Relaxed point defects in MoS4B2 (P-6)

Each is one defect in a periodic cell, named by the atoms that it adds and removes. Nearby atoms may have rearranged, and its site needn't be the most stable one. Unless it was free, the lattice is the bulk crystal's, which may come from another functional.

S in place of one B atom (B41Mo21S85, charge -1), loosely relaxed in r2SCAN+rVV10:
147
Lattice="0 0 13.6068 12.2856 7.0931 0 0 14.1862 0" pbc="T T T"
Mo 4.664 4.061 0.006
Mo 7.008 6.076 0.013
Mo 4.082 7.093 0.006
Mo 12.283 7.1 0
Mo 1.162 8.117 0.003
Mo 9.349 8.109 0.009
Mo 6.423 9.119 0.016
Mo 3.505 10.144 0.01
Mo 0.573 11.148 0.003
Mo 8.757 11.149 0.009
Mo 5.832 12.167 0.011
Mo 2.912 13.175 0.004
Mo 11.108 13.177 0.003
Mo 8.179 14.187 0.007
Mo 5.255 15.212 0.006
Mo 10.517 16.215 0.003
Mo 7.59 17.235 0.008
Mo 9.925 19.257 0.007
S 0.576 1.689 1.577
S 2.895 3.72 1.564
S 8.178 4.73 1.599
S 5.246 5.744 1.594
S 2.33 6.759 1.582
S 10.527 6.759 1.586
S 7.599 7.766 1.591
S 4.664 8.779 1.593
S 1.743 9.805 1.584
S 9.941 9.804 1.578
S 7.002 10.811 1.589
S 4.08 11.828 1.598
S 12.273 11.819 1.574
S 1.155 12.838 1.588
S 9.35 12.84 1.586
S 6.424 13.857 1.59
S 3.501 14.865 1.582
S 11.693 14.866 1.579
S 8.763 15.877 1.589
S 5.833 16.899 1.59
S 11.099 17.903 1.582
S 0.604 6.169 4.652
S 3.689 3.677 4.781
S 0.607 3.04 5.03
S 6.446 5.083 5.125
S 9.369 6.07 5.12
S 1.783 9.08 5.109
S 9.951 9.106 5.111
S 4.699 10.158 5.143
S 7.584 11.122 5.146
S 2.349 12.12 5.111
S 10.432 12.094 5.096
S 5.274 13.157 5.115
S 0.015 14.165 5.09
S 8.19 14.162 5.112
S 2.915 15.114 5.097
S 11.024 15.276 5.101
S 5.937 16.162 5.119
S 8.756 17.245 5.125
S 11.707 18.232 5.117
S 4.228 7.185 5.201
S 7.051 8.117 5.161
B 2.421 2.689 5.819
B 0.494 7.703 5.821
B 12.239 11.863 5.794
B 5.255 3.65 5.871
B 11.738 8.79 5.893
B 1.185 10.769 5.931
B 1.765 13.797 5.936
B 9.924 13.829 5.913
B 4.695 14.845 5.921
B 11.133 19.926 5.939
B 8.181 4.729 5.955
B 5.928 6.763 6.015
B 8.816 7.766 5.959
B 3.552 8.828 5.99
B 6.435 9.803 5.988
B 9.316 10.784 5.96
B 4.104 11.83 5.959
B 7.018 12.824 5.959
B 7.636 15.834 5.96
B 10.484 16.916 5.955
S 2.849 6.054 6.16
B 0.031 4.745 7.543
B 2.378 2.73 7.557
B 5.275 3.706 7.611
B 0.576 7.722 7.574
B 11.738 8.789 7.619
B 9.948 13.837 7.641
B 4.69 14.861 7.647
B 5.912 6.764 7.739
B 8.819 7.77 7.685
B 3.538 8.809 7.718
B 6.449 9.805 7.712
B 1.182 10.79 7.657
B 9.366 10.795 7.675
B 4.106 11.836 7.685
B 7.027 12.836 7.686
B 1.762 13.831 7.657
B 7.632 15.857 7.68
B 10.524 16.902 7.671
B 8.203 18.911 7.68
B 11.135 19.93 7.667
B 3.032 5.85 7.952
S 0.627 3.069 8.394
S 0.021 0.013 8.49
S 3.561 4.029 8.507
S 6.452 5.042 8.511
S 1.144 6.082 8.525
S 9.383 6.073 8.515
S 7.077 8.123 8.543
S 1.741 9.082 8.465
S 9.997 9.118 8.496
S 4.694 10.168 8.549
S 7.628 11.155 8.532
S 2.349 12.149 8.51
S 10.573 12.154 8.455
S 5.269 13.187 8.514
S 8.211 14.174 8.519
S 2.93 15.224 8.452
S 11.122 15.193 8.46
S 5.862 16.208 8.479
S 8.785 17.226 8.526
S 11.723 18.24 8.498
S 4.198 7.182 8.672
S 0.574 1.689 12.019
S 2.908 3.718 12.026
S 8.175 4.732 12.028
S 5.252 5.745 12.031
S 2.332 6.765 12.024
S 10.521 6.76 12.031
S 7.595 7.765 12.045
S 4.67 8.784 12.039
S 1.748 9.806 12.03
S 9.93 9.803 12.037
S 6.999 10.807 12.042
S 4.083 11.825 12.026
S 12.271 11.827 12.018
S 1.156 12.837 12.024
S 9.346 12.837 12.032
S 6.424 13.854 12.032
S 3.506 14.858 12.026
S 11.694 14.864 12.031
S 8.76 15.876 12.032
S 5.836 16.899 12.033
S 11.096 17.904 12.032
Mo 2.336 2.028 13.601
Mo 1.74 5.074 13.6
Mo 11.695 10.141 13.602

S in place of one B atom (B41Mo21S85, charge -3), loosely relaxed in r2SCAN+rVV10:
147
Lattice="0 0 13.6068 12.2856 7.0931 0 0 14.1862 0" pbc="T T T"
Mo 2.327 2.035 0.004
Mo 4.654 4.071 0.01
Mo 1.739 5.078 0.002
Mo 7.004 6.087 0.011
Mo 4.082 7.114 0.007
Mo 12.274 7.102 0.004
Mo 1.161 8.117 0.003
Mo 9.352 8.118 0.01
Mo 6.411 9.123 0.009
Mo 3.505 10.135 0
Mo 11.689 10.15 0.004
Mo 0.571 11.161 0.002
Mo 8.759 11.163 0.011
Mo 5.837 12.17 0.009
Mo 2.913 13.183 0.005
Mo 11.108 13.18 0.009
Mo 8.178 14.195 0.011
Mo 5.26 15.213 0.011
Mo 10.524 16.21 0.007
Mo 7.592 17.233 0.011
Mo 9.932 19.257 0.008
S 0.573 1.698 1.588
S 2.897 3.726 1.583
S 8.177 4.738 1.594
S 5.246 5.76 1.597
S 2.33 6.769 1.594
S 10.523 6.767 1.591
S 7.594 7.776 1.591
S 4.668 8.794 1.599
S 1.746 9.813 1.581
S 9.936 9.812 1.587
S 7.003 10.815 1.591
S 4.081 11.83 1.591
S 12.276 11.833 1.597
S 1.156 12.846 1.589
S 9.35 12.847 1.598
S 6.427 13.859 1.596
S 3.503 14.875 1.59
S 11.7 14.865 1.595
S 8.768 15.883 1.594
S 5.83 16.91 1.595
S 11.102 17.903 1.585
S 0.717 6.153 4.731
S 3.671 3.659 4.773
S 4.398 7.398 4.763
S 0.625 3.053 5.088
S 6.426 5.079 5.094
S 9.374 6.08 5.112
S 7.122 8.132 5.132
S 1.769 9.062 5.097
S 9.985 9.121 5.124
S 4.695 10.199 5.118
S 7.604 11.142 5.131
S 2.351 12.117 5.11
S 10.463 12.109 5.122
S 5.278 13.174 5.118
S 0.017 14.171 5.105
S 8.2 14.169 5.12
S 2.91 15.107 5.122
S 11.045 15.26 5.122
S 5.928 16.164 5.125
S 8.758 17.242 5.116
S 11.707 18.231 5.114
B 2.43 2.695 5.862
B 5.227 3.665 5.868
B 8.16 4.739 5.925
B 5.837 6.819 5.872
B 0.537 7.683 5.861
B 3.589 8.737 5.868
B 11.75 8.803 5.92
B 6.443 9.805 5.937
B 1.192 10.749 5.918
B 12.277 11.886 5.86
B 1.763 13.782 5.946
B 9.933 13.833 5.932
B 4.696 14.846 5.931
B 10.485 16.909 5.95
B 11.127 19.922 5.937
B 8.836 7.792 5.956
B 9.333 10.799 5.962
B 4.118 11.838 5.952
B 7.024 12.83 5.955
B 7.631 15.839 5.957
S 2.899 5.801 6.355
B 2.393 2.723 7.61
B 5.233 3.708 7.617
B 8.175 4.733 7.649
B 0.031 4.768 7.616
B 5.821 6.776 7.627
B 0.585 7.697 7.615
B 3.548 8.723 7.62
B 11.737 8.792 7.646
B 1.186 10.767 7.642
B 8.816 7.773 7.672
B 6.442 9.798 7.665
B 9.357 10.798 7.676
B 4.106 11.825 7.67
B 7.025 12.831 7.682
B 1.757 13.806 7.664
B 9.943 13.838 7.662
B 4.689 14.85 7.658
B 7.625 15.857 7.674
B 10.511 16.903 7.666
B 11.126 19.923 7.665
B 2.934 5.744 8.06
S 0.624 3.061 8.433
S 6.418 5.072 8.443
S 1.77 9.066 8.428
S 9.367 6.069 8.502
S 7.047 8.108 8.478
S 9.982 9.117 8.506
S 4.686 10.133 8.486
S 7.612 11.142 8.514
S 2.348 12.125 8.505
S 10.539 12.146 8.483
S 5.271 13.17 8.516
S 0.012 14.185 8.5
S 8.201 14.176 8.521
S 2.925 15.181 8.469
S 11.107 15.207 8.472
S 5.865 16.204 8.477
S 8.767 17.239 8.51
S 11.722 18.23 8.49
S 3.568 3.938 8.646
S 1.054 6.091 8.679
S 4.188 7.175 8.679
S 0.572 1.698 12.025
S 2.904 3.726 12.033
S 8.174 4.738 12.035
S 5.25 5.758 12.031
S 2.332 6.771 12.023
S 10.519 6.767 12.032
S 7.596 7.775 12.038
S 4.673 8.788 12.016
S 1.744 9.811 12.027
S 9.93 9.813 12.038
S 7.005 10.816 12.038
S 4.086 11.833 12.027
S 12.273 11.836 12.02
S 1.157 12.848 12.028
S 9.347 12.845 12.031
S 6.429 13.86 12.034
S 3.508 14.873 12.033
S 11.697 14.863 12.028
S 8.765 15.882 12.034
S 5.832 16.909 12.038
S 11.097 17.904 12.033

S in place of one B atom (B41Mo21S85, charge -2, atomic moments summing to 0.6 μB), loosely relaxed in r2SCAN+rVV10:
147
Lattice="0 0 13.6068 12.2856 7.0931 0 0 14.1862 0" pbc="T T T"
Mo 2.319 2.035 0.001
Mo 4.654 4.073 0.008
Mo 1.731 5.078 -0.001
Mo 7.006 6.089 0.012
Mo 4.075 7.109 0.007
Mo 12.267 7.105 0.003
Mo 1.158 8.12 0.005
Mo 9.351 8.118 0.01
Mo 6.414 9.127 0.012
Mo 3.493 10.145 0.005
Mo 11.686 10.144 0.001
Mo 0.567 11.162 0.003
Mo 8.754 11.165 0.012
Mo 5.833 12.174 0.011
Mo 2.911 13.183 0.005
Mo 11.103 13.184 0.008
Mo 8.179 14.197 0.012
Mo 5.255 15.214 0.01
Mo 10.516 16.219 0.007
Mo 7.586 17.235 0.011
Mo 9.929 19.261 0.008
S 0.57 1.699 1.588
S 2.894 3.728 1.579
S 8.176 4.739 1.596
S 5.244 5.757 1.595
S 2.326 6.767 1.592
S 10.52 6.768 1.592
S 7.595 7.778 1.592
S 4.662 8.796 1.594
S 1.738 9.815 1.585
S 9.933 9.814 1.588
S 7 10.818 1.593
S 4.078 11.835 1.593
S 12.269 11.829 1.59
S 9.349 12.849 1.597
S 1.152 12.85 1.589
S 6.424 13.864 1.595
S 3.498 14.877 1.586
S 11.693 14.871 1.591
S 8.763 15.885 1.595
S 5.827 16.911 1.594
S 11.098 17.909 1.587
S 0.668 6.153 4.696
S 3.678 3.667 4.775
S 4.355 7.317 4.896
S 0.619 3.046 5.066
S 6.441 5.079 5.1
S 9.38 6.073 5.115
S 7.112 8.123 5.144
S 1.776 9.06 5.099
S 9.98 9.113 5.121
S 4.7 10.18 5.125
S 7.599 11.131 5.137
S 2.354 12.114 5.109
S 10.452 12.099 5.115
S 5.28 13.165 5.116
S 0.022 14.165 5.099
S 8.198 14.163 5.117
S 2.915 15.109 5.112
S 11.039 15.261 5.114
S 5.933 16.163 5.122
S 8.762 17.239 5.118
S 11.712 18.226 5.115
B 2.43 2.692 5.845
B 0.523 7.684 5.847
B 12.259 11.873 5.836
B 5.239 3.659 5.866
B 8.173 4.732 5.934
B 5.878 6.8 5.918
B 3.581 8.757 5.909
B 11.75 8.795 5.911
B 1.194 10.75 5.92
B 1.769 13.785 5.942
B 9.931 13.829 5.926
B 4.699 14.843 5.926
B 11.135 19.919 5.937
B 8.837 7.781 5.958
B 6.445 9.8 5.955
B 9.329 10.79 5.963
B 4.118 11.828 5.952
B 7.025 12.825 5.957
B 7.634 15.835 5.958
B 10.489 16.906 5.951
S 2.841 5.928 6.288
B 2.391 2.723 7.591
B 5.249 3.707 7.612
B 0.028 4.754 7.59
B 0.583 7.702 7.599
B 11.741 8.786 7.637
B 1.189 10.77 7.646
B 5.86 6.767 7.662
B 8.822 7.767 7.678
B 3.549 8.746 7.651
B 6.447 9.795 7.682
B 9.362 10.792 7.679
B 4.109 11.823 7.674
B 7.028 12.83 7.685
B 1.763 13.812 7.661
B 9.947 13.835 7.656
B 4.692 14.852 7.654
B 7.629 15.855 7.677
B 10.52 16.897 7.669
B 8.189 18.913 7.659
B 11.135 19.92 7.666
B 2.965 5.785 8.021
S 0.627 3.06 8.422
S 1.764 9.065 8.438
S 6.435 5.059 8.466
S 9.377 6.065 8.507
S 7.06 8.106 8.501
S 9.991 9.112 8.505
S 4.692 10.139 8.507
S 7.619 11.142 8.522
S 2.352 12.13 8.506
S 10.553 12.145 8.475
S 5.272 13.173 8.516
S 0.02 14.185 8.498
S 8.206 14.173 8.522
S 2.93 15.196 8.462
S 11.115 15.197 8.471
S 5.865 16.206 8.477
S 8.777 17.231 8.516
S 11.727 18.228 8.493
S 3.565 3.972 8.593
S 1.089 6.081 8.626
S 4.194 7.167 8.672
S 0.568 1.698 12.021
S 2.903 3.727 12.029
S 8.173 4.739 12.034
S 5.249 5.757 12.031
S 2.329 6.772 12.025
S 10.514 6.768 12.03
S 7.595 7.778 12.04
S 4.668 8.795 12.029
S 1.739 9.814 12.028
S 9.924 9.814 12.036
S 7 10.817 12.04
S 4.083 11.835 12.03
S 12.265 11.834 12.021
S 9.344 12.848 12.032
S 1.153 12.85 12.027
S 6.426 13.863 12.035
S 3.504 14.873 12.033
S 11.691 14.871 12.031
S 8.76 15.884 12.034
S 5.832 16.909 12.037
S 11.094 17.909 12.033
